Relaxed surfaces of MnCuO2 (C2/m)

Miller indices refer to the conventional cell with roughly a = 5.6 Å, b = 2.9 Å, c = 5.9 Å, beta = 104.0°. A slab's termination, or an adsorbate's site, needn't be the most stable one. Unless it was free, the lattice is the bulk crystal's, which may come from another functional.

A (100) slab with OH added as an adsorbate (6 Cu, 1 H, 6 Mn and 13 O atoms, net moment 1 μB), relaxed in r2SCAN with the first 8 atoms held:
26
Lattice="5.7444 0 0 -0.0277 5.8717 0 0 0 20.715" pbc="T T F"
O -0.003 3.987 5.981
O 2.869 3.988 5.982
Mn 1.431 5.111 6.446
Mn 4.303 5.111 6.446
Cu 0.004 2.259 6.519
Cu 2.879 2.259 6.521
O 0.017 0.467 6.846
O 2.89 0.467 6.846
O 1.418 4.697 8.594
O 4.291 4.681 8.622
Cu 1.415 2.938 9.088
Mn 2.845 5.863 9.109
Mn 5.71 5.869 9.108
Cu 4.299 2.934 9.217
O 1.423 1.175 9.56
O 4.294 1.155 9.739
O 2.823 5.377 11.262
O 5.711 5.376 11.263
Cu 2.853 3.585 11.601
Cu 5.705 3.584 11.598
Mn 1.417 0.722 11.723
Mn 4.289 0.679 11.809
O 2.863 1.857 12.131
O 5.709 1.856 12.13
O 4.263 5.869 13.481
H 4.316 0.724 14.116

A (100) slab with O added as an adsorbate (6 Cu, 6 Mn and 13 O atoms), relaxed in r2SCAN with the first 8 atoms held:
25
Lattice="5.7444 0 0 -0.0277 5.8717 0 0 0 20.715" pbc="T T F"
O -0.003 3.987 5.981
O 2.869 3.988 5.982
Mn 1.431 5.111 6.446
Mn 4.303 5.111 6.446
Cu 0.004 2.259 6.519
Cu 2.879 2.259 6.521
O 0.017 0.467 6.846
O 2.89 0.467 6.846
O 1.41 4.684 8.61
O 4.275 4.685 8.607
Cu 1.441 2.92 9.099
Cu 4.268 2.918 9.072
Mn 2.84 5.865 9.113
Mn 5.713 5.868 9.095
O 1.428 1.174 9.637
O 4.306 1.178 9.62
O 5.697 5.377 11.234
O 2.836 5.287 11.292
Cu 2.76 3.511 11.744
Mn 1.452 0.615 11.808
Mn 4.266 0.639 11.8
Cu 0.09 3.869 12.199
O 2.845 1.773 12.264
O 5.73 1.302 12.844
O 5.667 2.597 13.424

A (100) slab with O added as an adsorbate (6 Cu, 6 Mn and 13 O atoms, net moment 2 μB), relaxed in r2SCAN with the first 8 atoms held:
25
Lattice="5.7444 0 0 -0.0277 5.8717 0 0 0 20.715" pbc="T T F"
O -0.003 3.987 5.981
O 2.869 3.988 5.982
Mn 1.431 5.111 6.446
Mn 4.303 5.111 6.446
Cu 0.004 2.259 6.519
Cu 2.879 2.259 6.521
O 0.017 0.467 6.846
O 2.89 0.467 6.846
O 1.433 4.689 8.594
O 4.282 4.707 8.579
Cu 4.297 2.944 9.045
Mn 2.87 0.012 9.084
Cu 1.421 2.932 9.134
Mn -0.02 5.863 9.097
O 4.298 1.187 9.51
O 1.426 1.165 9.62
O 2.855 5.364 11.044
O 5.676 5.355 11.219
Cu -0.001 3.564 11.624
Cu 2.814 3.605 11.562
Mn 4.291 0.714 11.69
Mn 1.421 0.64 11.845
O 0.008 1.816 12.136
O 2.851 1.861 12.06
O 1.654 5.64 13.204

A (100) slab with O2H added as an adsorbate (6 Cu, 1 H, 6 Mn and 14 O atoms, net moment 1 μB), relaxed in r2SCAN with the first 8 atoms held:
27
Lattice="5.7444 0 0 -0.0277 5.8717 0 0 0 20.715" pbc="T T F"
O -0.003 3.987 5.981
O 2.869 3.988 5.982
Mn 1.431 5.111 6.446
Mn 4.303 5.111 6.446
Cu 0.004 2.259 6.519
Cu 2.879 2.259 6.521
O 0.017 0.467 6.846
O 2.89 0.467 6.846
O 1.41 4.701 8.598
O 4.284 4.686 8.626
Mn 2.877 0.002 9.101
Mn 5.741 0.002 9.111
Cu 1.4 2.95 9.12
Cu 4.321 2.943 9.226
O 1.435 1.18 9.557
O 4.315 1.163 9.735
O -0.026 5.374 11.301
O 2.835 5.394 11.254
Cu 0.004 3.568 11.551
Cu 2.85 3.594 11.597
Mn 1.432 0.734 11.718
Mn 4.295 0.68 11.803
O 2.875 1.867 12.113
O 5.727 1.854 12.133
O 4.254 0.105 13.557
O 4.092 4.56 13.651
H 4.931 4.3 14.06

A (100) slab with O2H added as an adsorbate (6 Cu, 1 H, 6 Mn and 14 O atoms, net moment 1 μB), relaxed in r2SCAN with the first 8 atoms held:
27
Lattice="5.7444 0 0 -0.0277 5.8717 0 0 0 20.715" pbc="T T F"
O -0.003 3.987 5.981
O 2.869 3.988 5.982
Mn 1.431 5.111 6.446
Mn 4.303 5.111 6.446
Cu 0.004 2.259 6.519
Cu 2.879 2.259 6.521
O 0.017 0.467 6.846
O 2.89 0.467 6.846
O 1.418 4.687 8.623
O 4.288 4.697 8.597
Mn 0 0.002 9.102
Cu 4.283 2.939 9.093
Mn 2.843 5.868 9.115
Cu 1.441 2.94 9.216
O 4.295 1.176 9.56
O 1.44 1.163 9.733
O 5.703 5.389 11.223
O 2.835 5.369 11.321
Cu -0.013 3.598 11.561
Cu 2.836 3.57 11.631
Mn 1.402 0.691 11.785
Mn 4.294 0.707 11.759
O -0.003 1.88 12.097
O 2.842 1.838 12.159
O 1.322 0.001 13.497
O 5.696 5.814 13.978
H 5.658 0.784 14.454

A (100) slab (6 Cu, 6 Mn and 12 O atoms), relaxed in r2SCAN with the first 8 atoms held:
24
Lattice="5.7444 0 0 -0.0277 5.8717 0 0 0 20.715" pbc="T T F"
O -0.003 3.987 5.981
O 2.869 3.988 5.982
Mn 1.431 5.111 6.446
Mn 4.303 5.111 6.446
Cu 0.004 2.259 6.519
Cu 2.879 2.259 6.521
O 0.017 0.467 6.846
O 2.89 0.467 6.846
O 1.42 4.705 8.619
O 4.293 4.705 8.619
Mn 2.87 0.011 9.105
Mn 5.742 0.011 9.105
Cu 1.421 2.947 9.104
Cu 4.292 2.947 9.106
O 1.42 1.189 9.592
O 4.292 1.188 9.592
O 2.823 5.425 11.368
O 5.695 5.425 11.367
Cu 2.835 3.633 11.692
Cu 5.706 3.633 11.692
Mn 1.41 0.782 11.765
Mn 4.282 0.781 11.765
O 2.844 1.905 12.227
O 5.716 1.905 12.228
